Relaxed structures from a DFT study of these cases:
- a 2-atom In cluster on TiN(111), with a full layer of O in the places of the next N
- a single In adatom on TiN(111), with a full layer of O in the places of the next N
- a 3-atom In cluster on TiN(111), with a full layer of O in the places of the next N
- a 4-atom In cluster on TiN(111), with a full layer of O in the places of the next N

They can include metastable forms and reference structures, such as a clean host or a free molecule. Learned potentials proposed many of the starting structures, and made any amorphous part.

A slab (In3N36O24Ti48), relaxed in PBEsol with the first 48 atoms held:
111
Lattice="10.3475 0 0 -5.1737 8.9612 0 0 0 27.7" pbc="T T F"
O 1.725 0 2
O 6.898 0 2
O -0.862 1.494 2
O 4.311 1.494 2
O 1.725 2.987 2
O 6.898 2.987 2
O -0.862 4.481 2
O 4.311 4.481 2
O -3.449 5.974 2
O 1.725 5.974 2
O -0.862 7.468 2
O 4.311 7.468 2
Ti 3.449 0 2.95
Ti 8.623 0 2.95
Ti 0.862 1.494 2.95
Ti 6.036 1.494 2.95
Ti -1.725 2.987 2.95
Ti 3.449 2.987 2.95
Ti 0.862 4.481 2.95
Ti 6.036 4.481 2.95
Ti -1.725 5.974 2.95
Ti 3.449 5.974 2.95
Ti -4.312 7.468 2.95
Ti 0.862 7.468 2.95
N 0 0 4.17
N 5.174 0 4.17
N 2.587 1.494 4.17
N 7.761 1.494 4.17
N 0 2.987 4.17
N 5.174 2.987 4.17
N -2.587 4.481 4.17
N 2.587 4.481 4.17
N 0 5.974 4.17
N 5.174 5.974 4.17
N -2.587 7.468 4.17
N 2.587 7.468 4.17
Ti 1.725 0 5.389
Ti 6.898 0 5.389
Ti -0.862 1.494 5.389
Ti 4.311 1.494 5.389
Ti 1.725 2.987 5.389
Ti 6.898 2.987 5.389
Ti -0.862 4.481 5.389
Ti 4.311 4.481 5.389
Ti -3.449 5.974 5.389
Ti 1.725 5.974 5.389
Ti -0.862 7.468 5.389
Ti 4.311 7.468 5.389
N 3.447 0.003 6.595
N 8.624 0.004 6.6
N 0.86 1.499 6.602
N 6.035 1.491 6.597
N 3.446 2.988 6.6
N 8.621 2.984 6.6
N 0.866 4.481 6.6
N 6.035 4.476 6.597
N -1.723 5.971 6.594
N 3.452 5.974 6.597
N -4.313 7.471 6.595
N 0.867 7.466 6.597
Ti 2.586 1.488 7.814
Ti 7.75 1.494 7.824
Ti -0.008 3 7.819
Ti 5.172 2.978 7.814
Ti -2.584 4.482 7.808
Ti 2.592 4.489 7.824
Ti -0.003 5.973 7.808
Ti 5.18 5.975 7.801
Ti -2.586 7.466 7.796
Ti 2.595 7.465 7.813
Ti -5.169 8.959 7.814
Ti -0.005 8.956 7.801
N 1.716 0.015 9.018
N 6.907 0.012 9.028
N -0.864 1.499 9.046
N 4.311 1.496 9.036
N 1.721 2.991 9.046
N 6.902 2.969 9.029
N -0.855 4.469 9.03
N 4.297 4.479 9.029
N 1.739 5.962 9.028
N 6.892 5.977 9.005
N -0.862 7.475 9.004
N 4.31 7.47 9.036
Ti 6.016 4.439 10.149
Ti -1.718 5.963 10.132
Ti 0.909 7.465 10.147
Ti 3.426 0.015 10.177
Ti -4.312 7.495 10.178
Ti 8.63 0.007 10.283
Ti 0.853 1.511 10.281
Ti 6.032 1.501 10.26
Ti 3.44 2.986 10.283
Ti 8.616 2.984 10.259
Ti 0.868 4.485 10.26
Ti 3.446 5.982 10.26
O 2.585 1.484 11.214
O 7.752 1.489 11.221
O -0.006 2.999 11.22
O 5.171 2.987 11.217
O 2.594 4.486 11.221
O 2.587 7.47 11.217
O -5.165 8.958 11.214
O 7.717 4.539 11.289
O -0.029 6.042 11.29
O 5.247 5.968 11.303
O -2.557 7.418 11.331
O -0.031 8.894 11.303
In 6.767 5.811 12.9
In -0.651 7.5 12.902
In -2.149 6.72 15.482

A slab (In4N36O24Ti48), relaxed in r2SCAN+rVV10 with the first 48 atoms held:
112
Lattice="10.3475 0 0 -5.1737 8.9612 0 0 0 27.7" pbc="T T F"
O 1.725 0 2
O 6.898 0 2
O -0.862 1.494 2
O 4.311 1.494 2
O 1.725 2.987 2
O 6.898 2.987 2
O -0.862 4.481 2
O 4.311 4.481 2
O -3.449 5.974 2
O 1.725 5.974 2
O -0.862 7.468 2
O 4.311 7.468 2
Ti 3.449 0 2.95
Ti 8.623 0 2.95
Ti 0.862 1.494 2.95
Ti 6.036 1.494 2.95
Ti -1.725 2.987 2.95
Ti 3.449 2.987 2.95
Ti 0.862 4.481 2.95
Ti 6.036 4.481 2.95
Ti -1.725 5.974 2.95
Ti 3.449 5.974 2.95
Ti -4.312 7.468 2.95
Ti 0.862 7.468 2.95
N 0 0 4.17
N 5.174 0 4.17
N 2.587 1.494 4.17
N 7.761 1.494 4.17
N 0 2.987 4.17
N 5.174 2.987 4.17
N -2.587 4.481 4.17
N 2.587 4.481 4.17
N 0 5.974 4.17
N 5.174 5.974 4.17
N -2.587 7.468 4.17
N 2.587 7.468 4.17
Ti 1.725 0 5.389
Ti 6.898 0 5.389
Ti -0.862 1.494 5.389
Ti 4.311 1.494 5.389
Ti 1.725 2.987 5.389
Ti 6.898 2.987 5.389
Ti -0.862 4.481 5.389
Ti 4.311 4.481 5.389
Ti -3.449 5.974 5.389
Ti 1.725 5.974 5.389
Ti -0.862 7.468 5.389
Ti 4.311 7.468 5.389
N 8.622 0.001 6.613
N 0.861 1.491 6.609
N 6.036 1.492 6.616
N -1.724 2.987 6.612
N 3.452 2.989 6.609
N 0.863 4.485 6.608
N 6.037 4.48 6.611
N -1.724 5.973 6.616
N 3.45 5.975 6.616
N 0.861 7.469 6.613
N 6.035 7.466 6.61
N -1.725 8.959 6.612
Ti 2.59 1.504 7.829
Ti 7.762 1.5 7.846
Ti 0.01 2.994 7.828
Ti 5.177 2.991 7.837
Ti 2.58 4.472 7.84
Ti 7.753 4.47 7.846
Ti 0.007 5.978 7.846
Ti 5.183 5.975 7.843
Ti -2.588 7.467 7.846
Ti 2.585 7.472 7.848
Ti -0.008 8.955 7.843
Ti 5.171 8.952 7.839
N 1.73 3.001 9.041
N 4.312 1.492 9.057
N 9.478 1.486 9.052
N 6.901 2.991 9.064
N -0.855 4.476 9.062
N 4.324 4.475 9.059
N 1.705 5.983 9.065
N 6.882 5.972 9.072
N -0.851 7.472 9.068
N 4.32 7.485 9.072
N -3.454 8.946 9.051
N 1.725 8.951 9.078
Ti 0.878 1.51 10.155
Ti 6.071 1.505 10.234
Ti 3.437 2.981 10.229
Ti -1.746 6.007 10.22
Ti 3.43 5.997 10.189
Ti -1.753 8.938 10.244
Ti 8.624 2.965 10.254
Ti 0.885 4.473 10.257
Ti 6.058 4.461 10.278
Ti 0.856 7.466 10.318
Ti 6.032 7.453 10.307
Ti 3.431 8.948 10.319
O 0.021 0.046 11.334
O 5.14 0.048 11.334
O 7.774 1.497 11.276
O -2.532 4.48 11.332
O 2.629 4.487 11.328
O -0.031 5.93 11.337
O 5.138 5.938 11.338
O -2.591 7.472 11.278
O 2.594 7.454 11.282
O 2.591 1.491 11.359
O 0.004 2.979 11.365
O 5.134 2.96 11.359
In 4.484 1.382 13.11
In -1.019 4.751 13.121
In 0.655 1.327 13.154
In 3.974 5.083 13.158

A slab (In4N36O24Ti48), relaxed in r2SCAN+rVV10 with the first 48 atoms held:
112
Lattice="10.3475 0 0 -5.1737 8.9612 0 0 0 27.7" pbc="T T F"
O 1.725 0 2
O 6.898 0 2
O -0.862 1.494 2
O 4.311 1.494 2
O 1.725 2.987 2
O 6.898 2.987 2
O -0.862 4.481 2
O 4.311 4.481 2
O -3.449 5.974 2
O 1.725 5.974 2
O -0.862 7.468 2
O 4.311 7.468 2
Ti 3.449 0 2.95
Ti 8.623 0 2.95
Ti 0.862 1.494 2.95
Ti 6.036 1.494 2.95
Ti -1.725 2.987 2.95
Ti 3.449 2.987 2.95
Ti 0.862 4.481 2.95
Ti 6.036 4.481 2.95
Ti -1.725 5.974 2.95
Ti 3.449 5.974 2.95
Ti -4.312 7.468 2.95
Ti 0.862 7.468 2.95
N 0 0 4.17
N 5.174 0 4.17
N 2.587 1.494 4.17
N 7.761 1.494 4.17
N 0 2.987 4.17
N 5.174 2.987 4.17
N -2.587 4.481 4.17
N 2.587 4.481 4.17
N 0 5.974 4.17
N 5.174 5.974 4.17
N -2.587 7.468 4.17
N 2.587 7.468 4.17
Ti 1.725 0 5.389
Ti 6.898 0 5.389
Ti -0.862 1.494 5.389
Ti 4.311 1.494 5.389
Ti 1.725 2.987 5.389
Ti 6.898 2.987 5.389
Ti -0.862 4.481 5.389
Ti 4.311 4.481 5.389
Ti -3.449 5.974 5.389
Ti 1.725 5.974 5.389
Ti -0.862 7.468 5.389
Ti 4.311 7.468 5.389
N 8.622 0.001 6.614
N 0.861 1.494 6.614
N 6.034 1.491 6.61
N -1.725 2.987 6.614
N 3.45 2.987 6.614
N 0.865 4.481 6.61
N 6.036 4.481 6.615
N -1.725 5.974 6.614
N 3.45 5.974 6.614
N -4.313 7.47 6.61
N 0.861 7.467 6.614
N -1.725 8.96 6.614
Ti 5.176 0.003 7.844
Ti 2.587 1.493 7.839
Ti 7.749 1.496 7.842
Ti 0.003 2.998 7.842
Ti 5.182 2.978 7.842
Ti -2.587 4.48 7.84
Ti 2.582 4.48 7.844
Ti 0.003 5.963 7.842
Ti 5.182 5.983 7.842
Ti -2.599 7.465 7.842
Ti 2.587 7.467 7.839
Ti -5.172 8.957 7.844
N -0.86 1.489 9.049
N 4.306 4.48 9.049
N -0.86 7.472 9.049
N 6.89 0.012 9.069
N 4.326 1.492 9.069
N 1.718 3 9.069
N 6.89 2.973 9.065
N -0.846 4.48 9.065
N -3.458 5.988 9.065
N 1.718 5.96 9.069
N 4.326 7.468 9.069
N -3.458 8.948 9.069
Ti 3.43 0.024 10.241
Ti 0.893 1.498 10.241
Ti -1.722 2.983 10.206
Ti 3.437 2.958 10.241
Ti 6.031 4.48 10.206
Ti -1.722 5.978 10.206
Ti 3.437 6.003 10.241
Ti 0.893 7.463 10.241
Ti 3.43 8.937 10.24
Ti 6.036 1.494 10.317
Ti 0.862 4.481 10.317
Ti -4.311 7.467 10.317
O -0.033 0.056 11.341
O 2.587 1.493 11.263
O 7.815 1.5 11.335
O -0.033 2.943 11.335
O 5.152 3.037 11.335
O -2.587 4.48 11.324
O 2.652 4.48 11.341
O 5.152 5.924 11.335
O -0.033 6.018 11.335
O -2.533 7.461 11.335
O 2.587 7.467 11.264
O -0.033 8.904 11.341
In -0.838 1.449 13.058
In 4.261 4.48 13.058
In -0.838 7.511 13.058
In -2.585 4.482 13.503

A slab (In4N36O24Ti48), relaxed in r2SCAN+rVV10 with the first 48 atoms held:
112
Lattice="10.3475 0 0 -5.1737 8.9612 0 0 0 27.7" pbc="T T F"
O 1.725 0 2
O 6.898 0 2
O -0.862 1.494 2
O 4.311 1.494 2
O 1.725 2.987 2
O 6.898 2.987 2
O -0.862 4.481 2
O 4.311 4.481 2
O -3.449 5.974 2
O 1.725 5.974 2
O -0.862 7.468 2
O 4.311 7.468 2
Ti 3.449 0 2.95
Ti 8.623 0 2.95
Ti 0.862 1.494 2.95
Ti 6.036 1.494 2.95
Ti -1.725 2.987 2.95
Ti 3.449 2.987 2.95
Ti 0.862 4.481 2.95
Ti 6.036 4.481 2.95
Ti -1.725 5.974 2.95
Ti 3.449 5.974 2.95
Ti -4.312 7.468 2.95
Ti 0.862 7.468 2.95
N 0 0 4.17
N 5.174 0 4.17
N 2.587 1.494 4.17
N 7.761 1.494 4.17
N 0 2.987 4.17
N 5.174 2.987 4.17
N -2.587 4.481 4.17
N 2.587 4.481 4.17
N 0 5.974 4.17
N 5.174 5.974 4.17
N -2.587 7.468 4.17
N 2.587 7.468 4.17
Ti 1.725 0 5.389
Ti 6.898 0 5.389
Ti -0.862 1.494 5.389
Ti 4.311 1.494 5.389
Ti 1.725 2.987 5.389
Ti 6.898 2.987 5.389
Ti -0.862 4.481 5.389
Ti 4.311 4.481 5.389
Ti -3.449 5.974 5.389
Ti 1.725 5.974 5.389
Ti -0.862 7.468 5.389
Ti 4.311 7.468 5.389
N 3.452 0.002 6.613
N 0.864 1.49 6.608
N 6.036 1.49 6.613
N 3.455 2.987 6.613
N 8.619 2.987 6.608
N 0.864 4.484 6.607
N 6.036 4.484 6.613
N -1.728 5.979 6.613
N 3.452 5.972 6.613
N 0.859 7.469 6.613
N 6.033 7.465 6.613
N 3.445 8.955 6.614
Ti 0.002 0.005 7.831
Ti 2.58 1.495 7.832
Ti 7.764 1.497 7.831
Ti 0 2.987 7.815
Ti 5.189 2.986 7.847
Ti -2.583 4.476 7.832
Ti 2.58 4.478 7.831
Ti 0.001 5.967 7.831
Ti -2.595 7.48 7.847
Ti 2.578 7.453 7.848
Ti 5.173 -0.001 7.862
Ti 5.173 5.973 7.862
N 9.483 1.49 9.036
N 1.728 2.986 9.037
N -0.865 4.483 9.036
N 4.322 1.479 9.07
N 6.891 2.987 9.074
N 4.322 4.494 9.07
N 1.728 5.98 9.074
N 6.88 5.976 9.07
N -0.856 7.484 9.07
N 4.318 7.451 9.07
N -3.446 8.955 9.074
N 1.707 8.959 9.07
Ti 0.865 1.488 10.185
Ti 3.508 2.987 10.192
Ti 8.616 2.987 10.184
Ti 0.865 4.486 10.183
Ti -1.754 6.025 10.192
Ti 3.42 8.91 10.192
Ti 3.452 0 10.318
Ti 6.034 1.491 10.318
Ti 6.035 4.483 10.318
Ti 3.453 5.974 10.319
Ti 0.86 7.471 10.319
Ti 6.034 7.464 10.318
O 5.174 -0.001 11.282
O 10.299 0.064 11.349
O 7.841 1.483 11.349
O 2.556 1.568 11.349
O 5.178 2.987 11.276
O 2.556 4.406 11.349
O -2.507 4.491 11.349
O -0.049 5.91 11.349
O 5.173 5.974 11.282
O -2.589 7.471 11.276
O 2.584 7.463 11.275
O 0 2.987 11.403
In 9.333 1.23 12.981
In 2.027 2.987 12.981
In -1.014 4.744 12.981
In 0 2.986 15.394

A slab (In4N36O24Ti48), relaxed in r2SCAN+rVV10 with the first 48 atoms held:
112
Lattice="10.3475 0 0 -5.1737 8.9612 0 0 0 27.7" pbc="T T F"
O 1.725 0 2
O 6.898 0 2
O -0.862 1.494 2
O 4.311 1.494 2
O 1.725 2.987 2
O 6.898 2.987 2
O -0.862 4.481 2
O 4.311 4.481 2
O -3.449 5.974 2
O 1.725 5.974 2
O -0.862 7.468 2
O 4.311 7.468 2
Ti 3.449 0 2.95
Ti 8.623 0 2.95
Ti 0.862 1.494 2.95
Ti 6.036 1.494 2.95
Ti -1.725 2.987 2.95
Ti 3.449 2.987 2.95
Ti 0.862 4.481 2.95
Ti 6.036 4.481 2.95
Ti -1.725 5.974 2.95
Ti 3.449 5.974 2.95
Ti -4.312 7.468 2.95
Ti 0.862 7.468 2.95
N 0 0 4.17
N 5.174 0 4.17
N 2.587 1.494 4.17
N 7.761 1.494 4.17
N 0 2.987 4.17
N 5.174 2.987 4.17
N -2.587 4.481 4.17
N 2.587 4.481 4.17
N 0 5.974 4.17
N 5.174 5.974 4.17
N -2.587 7.468 4.17
N 2.587 7.468 4.17
Ti 1.725 0 5.389
Ti 6.898 0 5.389
Ti -0.862 1.494 5.389
Ti 4.311 1.494 5.389
Ti 1.725 2.987 5.389
Ti 6.898 2.987 5.389
Ti -0.862 4.481 5.389
Ti 4.311 4.481 5.389
Ti -3.449 5.974 5.389
Ti 1.725 5.974 5.389
Ti -0.862 7.468 5.389
Ti 4.311 7.468 5.389
N 0.87 1.493 6.608
N 6.032 1.493 6.612
N -1.725 2.988 6.605
N 3.449 2.991 6.612
N 0.866 4.481 6.612
N 6.032 4.482 6.617
N -1.728 5.973 6.614
N 3.446 5.974 6.614
N -4.308 7.467 6.612
N 0.858 7.466 6.617
N -1.725 8.957 6.612
N 3.449 8.96 6.606
Ti 5.165 0.008 7.842
Ti 10.339 -0.001 7.827
Ti 2.611 1.493 7.84
Ti 7.761 1.494 7.824
Ti -0.009 2.987 7.827
Ti 5.165 2.978 7.843
Ti 7.761 4.472 7.83
Ti -0.004 5.961 7.843
Ti 5.17 5.985 7.842
Ti 2.588 7.474 7.83
Ti 2.591 4.484 7.86
Ti -2.583 7.462 7.859
N 9.473 1.493 9.022
N 6.902 2.99 9.045
N 1.729 8.958 9.045
N 4.294 1.493 9.082
N 1.741 3.01 9.052
N -0.861 4.485 9.076
N 4.294 4.483 9.074
N -3.441 5.983 9.07
N 1.732 5.964 9.071
N -0.879 7.465 9.074
N 4.313 7.463 9.076
N -3.432 8.937 9.052
Ti 0.88 1.494 10.109
Ti 8.653 0.015 10.219
Ti 6.023 1.493 10.188
Ti -1.695 2.973 10.217
Ti 6.008 4.521 10.201
Ti 0.835 7.428 10.2
Ti 3.447 0.006 10.318
Ti 3.449 2.981 10.317
Ti 0.863 4.479 10.316
Ti -1.727 5.985 10.321
Ti 3.447 5.964 10.32
Ti -4.312 7.469 10.314
O 0.016 0.06 11.319
O 2.51 1.493 11.349
O 0.016 2.927 11.319
O 7.724 4.42 11.339
O 2.579 4.479 11.284
O 0.002 5.968 11.269
O 5.176 5.98 11.269
O -2.594 7.469 11.284
O 2.55 7.529 11.338
O 7.718 1.494 11.376
O 5.257 2.998 11.355
O 0.083 8.95 11.355
In 0.702 1.494 13.019
In 6.853 3.197 12.972
In 1.675 8.747 12.973
In 8.425 1.491 15.117

A slab (In4N36O24Ti48), relaxed in RPBE with the first 48 atoms held:
112
Lattice="10.3475 0 0 -5.1737 8.9612 0 0 0 27.7" pbc="T T F"
O 1.725 0 2
O 6.898 0 2
O -0.862 1.494 2
O 4.311 1.494 2
O 1.725 2.987 2
O 6.898 2.987 2
O -0.862 4.481 2
O 4.311 4.481 2
O -3.449 5.974 2
O 1.725 5.974 2
O -0.862 7.468 2
O 4.311 7.468 2
Ti 3.449 0 2.95
Ti 8.623 0 2.95
Ti 0.862 1.494 2.95
Ti 6.036 1.494 2.95
Ti -1.725 2.987 2.95
Ti 3.449 2.987 2.95
Ti 0.862 4.481 2.95
Ti 6.036 4.481 2.95
Ti -1.725 5.974 2.95
Ti 3.449 5.974 2.95
Ti -4.312 7.468 2.95
Ti 0.862 7.468 2.95
N 0 0 4.17
N 5.174 0 4.17
N 2.587 1.494 4.17
N 7.761 1.494 4.17
N 0 2.987 4.17
N 5.174 2.987 4.17
N -2.587 4.481 4.17
N 2.587 4.481 4.17
N 0 5.974 4.17
N 5.174 5.974 4.17
N -2.587 7.468 4.17
N 2.587 7.468 4.17
Ti 1.725 0 5.389
Ti 6.898 0 5.389
Ti -0.862 1.494 5.389
Ti 4.311 1.494 5.389
Ti 1.725 2.987 5.389
Ti 6.898 2.987 5.389
Ti -0.862 4.481 5.389
Ti 4.311 4.481 5.389
Ti -3.449 5.974 5.389
Ti 1.725 5.974 5.389
Ti -0.862 7.468 5.389
Ti 4.311 7.468 5.389
N 3.45 0 6.644
N 8.623 0.001 6.645
N 0.861 1.494 6.647
N -1.724 2.987 6.645
N 3.45 2.988 6.644
N 0.862 4.482 6.641
N 6.036 4.479 6.644
N -1.725 5.974 6.648
N 3.448 5.975 6.647
N -4.312 7.467 6.642
N 0.862 7.47 6.644
N 6.036 1.494 6.65
Ti 2.596 1.496 7.889
Ti 7.766 1.495 7.9
Ti 0.003 2.999 7.894
Ti 5.172 2.995 7.898
Ti 2.58 4.472 7.894
Ti 7.754 4.469 7.895
Ti 0.008 5.976 7.895
Ti 5.181 5.974 7.895
Ti -2.593 7.476 7.896
Ti 2.58 7.479 7.895
Ti 5.174 8.95 7.893
Ti -0.005 8.954 7.898
N 4.305 1.494 9.14
N 9.475 1.494 9.133
N 1.728 3.003 9.13
N 6.904 2.999 9.146
N -0.853 4.465 9.135
N 4.323 4.465 9.13
N 1.704 5.977 9.136
N 6.877 5.971 9.135
N -0.853 7.483 9.13
N 4.32 7.484 9.136
N -3.446 8.945 9.131
N 1.73 8.95 9.145
Ti -1.725 5.98 10.246
Ti 3.45 5.97 10.245
Ti 0.873 1.493 10.257
Ti 6.064 1.494 10.303
Ti 8.62 0.001 10.395
Ti 3.431 2.994 10.36
Ti 8.617 2.983 10.392
Ti 0.863 4.486 10.39
Ti 6.037 4.481 10.395
Ti 0.857 7.467 10.393
Ti 6.033 7.46 10.394
Ti -1.741 8.952 10.361
O 7.767 1.493 11.408
O 2.598 4.514 11.449
O -2.573 7.437 11.447
O 0.014 0.031 11.461
O 5.157 0.034 11.465
O 2.584 1.495 11.478
O 0.015 2.957 11.462
O 5.157 2.953 11.468
O -2.567 4.511 11.455
O -0.037 5.973 11.459
O 5.136 5.977 11.453
O 2.605 7.436 11.459
In 0.639 1.509 13.342
In -1.733 5.898 13.321
In 3.392 6.048 13.315
In 4.835 1.503 13.351

A slab (In4N36O24Ti48), relaxed in PBEsol with the first 48 atoms held:
112
Lattice="10.3475 0 0 -5.1737 8.9612 0 0 0 27.7" pbc="T T F"
O 1.725 0 2
O 6.898 0 2
O -0.862 1.494 2
O 4.311 1.494 2
O 1.725 2.987 2
O 6.898 2.987 2
O -0.862 4.481 2
O 4.311 4.481 2
O -3.449 5.974 2
O 1.725 5.974 2
O -0.862 7.468 2
O 4.311 7.468 2
Ti 3.449 0 2.95
Ti 8.623 0 2.95
Ti 0.862 1.494 2.95
Ti 6.036 1.494 2.95
Ti -1.725 2.987 2.95
Ti 3.449 2.987 2.95
Ti 0.862 4.481 2.95
Ti 6.036 4.481 2.95
Ti -1.725 5.974 2.95
Ti 3.449 5.974 2.95
Ti -4.312 7.468 2.95
Ti 0.862 7.468 2.95
N 0 0 4.17
N 5.174 0 4.17
N 2.587 1.494 4.17
N 7.761 1.494 4.17
N 0 2.987 4.17
N 5.174 2.987 4.17
N -2.587 4.481 4.17
N 2.587 4.481 4.17
N 0 5.974 4.17
N 5.174 5.974 4.17
N -2.587 7.468 4.17
N 2.587 7.468 4.17
Ti 1.725 0 5.389
Ti 6.898 0 5.389
Ti -0.862 1.494 5.389
Ti 4.311 1.494 5.389
Ti 1.725 2.987 5.389
Ti 6.898 2.987 5.389
Ti -0.862 4.481 5.389
Ti 4.311 4.481 5.389
Ti -3.449 5.974 5.389
Ti 1.725 5.974 5.389
Ti -0.862 7.468 5.389
Ti 4.311 7.468 5.389
N 8.621 0 6.602
N 0.861 1.491 6.598
N 6.036 1.491 6.603
N -1.724 2.987 6.601
N 3.452 2.99 6.598
N 0.863 4.486 6.598
N 6.038 4.481 6.602
N -1.724 5.973 6.604
N 3.45 5.975 6.604
N 0.862 7.47 6.603
N 6.035 7.466 6.6
N -1.725 8.959 6.601
Ti 2.59 1.501 7.81
Ti 7.762 1.497 7.825
Ti 0.008 2.995 7.809
Ti 5.176 2.99 7.819
Ti 2.583 4.476 7.82
Ti 7.757 4.474 7.826
Ti 0.005 5.976 7.827
Ti 5.182 5.974 7.825
Ti -2.591 7.466 7.825
Ti 2.584 7.473 7.827
Ti -0.006 8.958 7.825
Ti 5.171 8.954 7.82
N 4.313 1.49 9.026
N 9.478 1.485 9.02
N 1.729 3 9.008
N 6.901 2.99 9.03
N -0.856 4.478 9.031
N 4.323 4.478 9.027
N 1.707 5.985 9.033
N 6.884 5.973 9.041
N -0.852 7.471 9.036
N 4.319 7.483 9.04
N -3.455 8.946 9.019
N 1.724 8.951 9.047
Ti 0.873 1.506 10.118
Ti 6.068 1.502 10.199
Ti 3.44 2.984 10.182
Ti 8.623 2.964 10.209
Ti 0.881 4.476 10.211
Ti 6.056 4.466 10.232
Ti -1.745 6.003 10.188
Ti 3.432 5.996 10.158
Ti -1.751 8.938 10.202
Ti 0.862 7.468 10.274
Ti 6.037 7.457 10.263
Ti 3.432 8.951 10.274
O 7.772 1.498 11.233
O -2.591 7.473 11.235
O 2.592 7.456 11.241
O 0.021 0.044 11.296
O 5.141 0.047 11.296
O 2.589 1.492 11.318
O 0.002 2.982 11.323
O 5.134 2.968 11.317
O -2.538 4.476 11.291
O 2.622 4.481 11.286
O -0.026 5.931 11.296
O 5.146 5.939 11.297
In 0.699 1.361 13.104
In 4.426 1.414 13.055
In -0.983 4.683 13.065
In 3.999 5.018 13.104

A slab (In4N36O24Ti48), relaxed in RPBE with the first 48 atoms held:
112
Lattice="10.3475 0 0 -5.1737 8.9612 0 0 0 27.7" pbc="T T F"
O 1.725 0 2
O 6.898 0 2
O -0.862 1.494 2
O 4.311 1.494 2
O 1.725 2.987 2
O 6.898 2.987 2
O -0.862 4.481 2
O 4.311 4.481 2
O -3.449 5.974 2
O 1.725 5.974 2
O -0.862 7.468 2
O 4.311 7.468 2
Ti 3.449 0 2.95
Ti 8.623 0 2.95
Ti 0.862 1.494 2.95
Ti 6.036 1.494 2.95
Ti -1.725 2.987 2.95
Ti 3.449 2.987 2.95
Ti 0.862 4.481 2.95
Ti 6.036 4.481 2.95
Ti -1.725 5.974 2.95
Ti 3.449 5.974 2.95
Ti -4.312 7.468 2.95
Ti 0.862 7.468 2.95
N 0 0 4.17
N 5.174 0 4.17
N 2.587 1.494 4.17
N 7.761 1.494 4.17
N 0 2.987 4.17
N 5.174 2.987 4.17
N -2.587 4.481 4.17
N 2.587 4.481 4.17
N 0 5.974 4.17
N 5.174 5.974 4.17
N -2.587 7.468 4.17
N 2.587 7.468 4.17
Ti 1.725 0 5.389
Ti 6.898 0 5.389
Ti -0.862 1.494 5.389
Ti 4.311 1.494 5.389
Ti 1.725 2.987 5.389
Ti 6.898 2.987 5.389
Ti -0.862 4.481 5.389
Ti 4.311 4.481 5.389
Ti -3.449 5.974 5.389
Ti 1.725 5.974 5.389
Ti -0.862 7.468 5.389
Ti 4.311 7.468 5.389
N 3.451 0.002 6.645
N 0.864 1.492 6.642
N 6.037 1.491 6.645
N 3.454 2.987 6.646
N 8.62 2.987 6.642
N 0.864 4.483 6.642
N 6.037 4.484 6.645
N -1.727 5.979 6.646
N 3.451 5.972 6.645
N 0.859 7.469 6.645
N 6.033 7.467 6.645
N 3.447 8.957 6.646
Ti 0.001 0.005 7.887
Ti 5.174 0 7.912
Ti 2.583 1.495 7.887
Ti 7.764 1.497 7.887
Ti 0 2.987 7.883
Ti 5.189 2.987 7.898
Ti -2.583 4.478 7.887
Ti 2.583 4.479 7.887
Ti 0.001 5.97 7.887
Ti 5.174 5.974 7.912
Ti -2.594 7.481 7.898
Ti 2.579 7.455 7.898
N 4.322 1.481 9.141
N 9.484 1.492 9.114
N 1.727 2.987 9.114
N 6.895 2.987 9.15
N -0.863 4.483 9.114
N 4.322 4.494 9.141
N 1.726 5.977 9.15
N 6.882 5.978 9.141
N -0.857 7.484 9.141
N 4.317 7.452 9.141
N -3.448 8.959 9.15
N 1.708 8.958 9.141
Ti 0.861 1.497 10.303
Ti -1.722 2.987 10.302
Ti 3.493 2.987 10.282
Ti 0.861 4.478 10.302
Ti -1.746 6.012 10.282
Ti 3.427 8.924 10.282
Ti 6.03 1.493 10.407
Ti 6.03 4.481 10.407
Ti 3.453 5.979 10.407
Ti -4.309 7.462 10.407
Ti 0.865 7.473 10.407
Ti -1.721 8.957 10.407
O 5.174 0 11.408
O 5.176 2.987 11.399
O 5.174 5.974 11.408
O -2.588 7.47 11.399
O 2.586 7.466 11.399
O 10.304 0.048 11.472
O 7.824 1.48 11.472
O 2.567 1.556 11.472
O 0 2.988 11.5
O 2.567 4.419 11.472
O -2.523 4.494 11.472
O -0.044 5.926 11.472
In 9.256 1.097 13.228
In 2.182 2.987 13.227
In -1.085 4.867 13.223
In 0.001 2.989 15.69
